Relaxed structures from a DFT study of the (133) twin boundary in C54 TiSi2

They can include metastable forms and reference structures, such as a clean host or a free molecule. Learned potentials proposed many of the starting structures, and made any amorphous part.

One form of the boundary (56 Si and 28 Ti atoms), relaxed in r2SCAN:
84
Lattice="5.9227 0 0 2.8576 7.7552 0 0 0 25.6521" pbc="T T T"
Ti 4.443 1.656 0.237
Si 5.368 4.23 0.223
Si 6.358 6.839 0.265
Si 2.423 0.916 1.578
Si 3.413 3.525 1.621
Ti 4.337 6.099 1.606
Si 8.229 7.571 2.03
Si 6.373 2.417 2.088
Ti 7.301 4.993 2.059
Ti 4.338 1.681 3.434
Si 5.271 4.25 3.409
Si 6.253 6.852 3.46
Ti 1.374 0.573 3.862
Si 2.301 3.157 3.863
Si 3.333 5.751 3.907
Si 8.153 7.598 5.186
Si 6.31 2.443 5.308
Ti 7.229 5.029 5.259
Si 3.216 1.347 5.739
Ti 4.2 3.88 5.704
Si 5.068 6.484 5.672
Ti 1.268 0.567 7.335
Si 5.015 1.965 7.335
Si 2.227 3.195 7.335
Si 5.962 4.665 7.335
Si 3.197 5.723 7.335
Ti 7.017 7.205 7.335
Si 3.216 1.347 8.93
Ti 4.2 3.88 8.965
Si 5.068 6.484 8.998
Si 6.31 2.443 9.361
Ti 7.229 5.029 9.411
Si 8.153 7.598 9.483
Ti 1.374 0.573 10.807
Si 2.301 3.157 10.807
Si 3.333 5.751 10.763
Ti 4.338 1.681 11.235
Si 6.253 6.852 11.21
Si 5.271 4.25 11.261
Si 6.373 2.417 12.581
Ti 7.301 4.993 12.611
Si 8.229 7.571 12.639
Si 3.413 3.525 13.049
Si 2.423 0.916 13.091
Ti 4.337 6.099 13.063
Ti 4.443 1.656 14.432
Si 5.368 4.23 14.447
Si 6.358 6.839 14.404
Si 0.551 0.185 14.856
Ti 1.48 2.762 14.885
Si 2.407 5.338 14.914
Si 3.509 3.505 16.235
Si 2.527 0.903 16.286
Ti 4.442 6.074 16.26
Si 5.448 2.004 16.733
Si 6.479 4.598 16.689
Ti 7.407 7.182 16.688
Si 0.627 0.157 18.012
Ti 1.552 2.727 18.085
Si 2.471 5.313 18.134
Si 3.712 1.271 18.498
Ti 4.58 3.876 18.53
Si 5.564 6.408 18.565
Ti 1.763 0.55 20.161
Si 5.584 2.032 20.161
Si 2.819 3.09 20.161
Si 6.553 4.56 20.161
Si 3.765 5.791 20.161
Ti 7.513 7.188 20.161
Si 3.712 1.271 21.824
Ti 4.58 3.876 21.791
Si 5.564 6.408 21.756
Ti 1.552 2.727 22.237
Si 2.471 5.313 22.187
Si 0.627 0.157 22.309
Si 5.448 2.004 23.589
Si 6.479 4.598 23.633
Ti 7.407 7.182 23.633
Si 2.527 0.903 24.036
Si 3.509 3.505 24.087
Ti 4.442 6.074 24.061
Ti 1.48 2.762 25.437
Si 2.407 5.338 25.407
Si 0.551 0.185 25.465

The cleaved cell (56 Si and 28 Ti atoms), relaxed in r2SCAN:
84
Lattice="5.9227 0 0 2.8576 7.7552 0 0 0 38.6521" pbc="T T F"
Si 3.099 6.677 6.974
Ti 4.256 4.148 7.198
Si 5.378 6.556 7.161
Si 6.116 2.542 7.661
Ti 7.174 5.003 7.702
Si 2.351 3.012 8.713
Ti 1.286 0.51 8.934
Si 3.277 5.659 9.09
Ti 4.338 1.671 9.412
Si 5.262 4.227 9.472
Si 6.207 6.848 9.474
Si 6.341 2.386 10.781
Ti 7.283 4.961 10.797
Si 8.215 7.556 10.768
Si 2.371 0.908 11.247
Si 3.394 3.475 11.181
Ti 4.327 6.089 11.286
Ti 4.414 1.626 12.604
Si 5.339 4.189 12.64
Si 6.358 6.833 12.58
Si 0.532 0.172 13.034
Ti 1.473 2.737 13.063
Si 2.381 5.316 13.103
Si 3.495 3.483 14.416
Ti 4.428 6.052 14.437
Si 2.513 0.883 14.467
Si 5.434 1.982 14.906
Si 6.463 4.572 14.864
Ti 7.39 7.156 14.867
Si 0.604 0.133 16.194
Ti 1.534 2.702 16.269
Si 2.457 5.286 16.318
Si 3.696 1.249 16.675
Ti 4.57 3.852 16.708
Si 5.55 6.385 16.741
Ti 1.749 0.531 18.336
Si 5.567 2.009 18.337
Si 2.81 3.074 18.339
Si 6.541 4.544 18.339
Si 3.753 5.772 18.336
Ti 7.501 7.167 18.342
Si 5.548 6.39 19.934
Si 3.697 1.251 20.002
Ti 4.568 3.857 19.972
Ti 1.538 2.706 20.409
Si 2.456 5.291 20.36
Si 0.609 0.131 20.48
Si 5.435 1.983 21.764
Si 6.464 4.576 21.81
Ti 7.392 7.16 21.807
Si 2.518 0.884 22.209
Ti 4.431 6.055 22.236
Si 3.494 3.486 22.262
Si 0.538 0.166 23.641
Ti 1.466 2.739 23.61
Si 2.394 5.321 23.586
Si 5.353 4.209 24.048
Ti 4.427 1.637 24.063
Si 6.349 6.818 24.093
Si 2.396 0.902 25.407
Ti 4.319 6.076 25.435
Si 3.395 3.502 25.462
Si 6.361 2.412 25.917
Ti 7.283 4.972 25.887
Si 8.216 7.553 25.862
Si 5.243 4.242 27.249
Si 6.254 6.841 27.245
Ti 4.335 1.676 27.255
Ti 1.353 0.554 27.713
Si 2.278 3.14 27.71
Si 3.278 5.735 27.723
Si 6.226 2.432 29.068
Ti 7.2 5.024 29.092
Si 8.104 7.571 29.074
Si 3.258 1.237 29.441
Si 5.191 6.47 29.482
Ti 4.155 3.854 29.572
Ti 1.248 0.555 30.79
Si 3.416 5.924 31.062
Ti 7.094 7.162 31.341
Si 5.483 2.343 31.403
Si 2.071 4.1 31.375
Si 5.776 4.87 31.407
Si 3.163 2.028 31.678

The cleaved cell (56 Si and 28 Ti atoms, net moment 0.5 μB), relaxed in r2SCAN with forces of up to 0.10 eV/Å left:
84
Lattice="5.9227 0 0 2.8576 7.7552 0 0 0 38.6521" pbc="T T F"
Si 3.029 2.266 7.127
Si 5.356 2.076 7.335
Si 5.415 5.491 7.255
Ti 7.066 7.414 7.336
Si 3.035 5.798 7.705
Ti 1.283 0.461 7.778
Ti 4.22 3.873 9.007
Si 3.267 1.274 9.221
Si 5.156 6.528 9.338
Ti 7.18 5.028 9.485
Si 6.266 2.419 9.573
Si 8.126 7.606 9.592
Si 2.317 3.17 10.896
Si 3.26 5.743 10.907
Ti 1.361 0.552 10.964
Ti 4.357 1.69 11.412
Si 5.256 4.253 11.382
Si 6.294 6.872 11.444
Si 6.389 2.435 12.731
Ti 7.301 4.976 12.757
Si 8.251 7.572 12.812
Si 3.415 3.512 13.181
Ti 4.34 6.085 13.205
Si 2.413 0.918 13.252
Ti 4.447 1.651 14.585
Si 5.367 4.221 14.602
Si 6.356 6.827 14.561
Si 0.556 0.18 15.021
Ti 1.485 2.755 15.037
Si 2.412 5.333 15.061
Si 2.537 0.9 16.441
Si 3.511 3.499 16.387
Ti 4.447 6.065 16.414
Si 6.485 4.588 16.834
Ti 7.409 7.172 16.842
Si 5.453 1.998 16.884
Si 0.627 0.15 18.165
Ti 1.555 2.719 18.242
Si 2.471 5.301 18.291
Si 3.716 1.263 18.648
Ti 4.586 3.87 18.676
Si 5.569 6.402 18.717
Ti 1.765 0.543 20.312
Si 5.582 2.021 20.307
Si 2.832 3.083 20.308
Si 6.557 4.559 20.307
Si 3.767 5.785 20.311
Ti 7.518 7.181 20.308
Ti 4.583 3.869 21.94
Si 5.565 6.4 21.904
Si 3.71 1.266 21.974
Si 2.473 5.302 22.332
Ti 1.547 2.717 22.371
Si 0.618 0.144 22.45
Si 5.447 1.993 23.735
Si 6.476 4.585 23.785
Ti 7.4 7.171 23.777
Si 2.529 0.899 24.181
Si 3.514 3.5 24.238
Ti 4.444 6.069 24.209
Si 2.401 5.336 25.547
Si 0.543 0.177 25.613
Ti 1.477 2.758 25.58
Ti 4.434 1.649 26.032
Si 5.357 4.217 26.015
Si 6.342 6.835 26.057
Si 2.406 0.922 27.39
Si 3.398 3.498 27.439
Ti 4.318 6.089 27.417
Ti 7.31 4.992 27.845
Si 8.238 7.575 27.839
Si 6.373 2.423 27.876
Ti 4.358 1.692 29.242
Si 5.291 4.261 29.191
Si 6.259 6.855 29.201
Ti 1.335 0.553 29.685
Si 2.312 3.141 29.732
Si 3.298 5.767 29.817
Ti 7.118 5.018 30.992
Si 7.87 7.589 30.961
Si 6.281 2.464 31.069
Si 5.134 6.57 31.348
Ti 4.292 3.887 31.433
Si 3.104 1.509 31.525
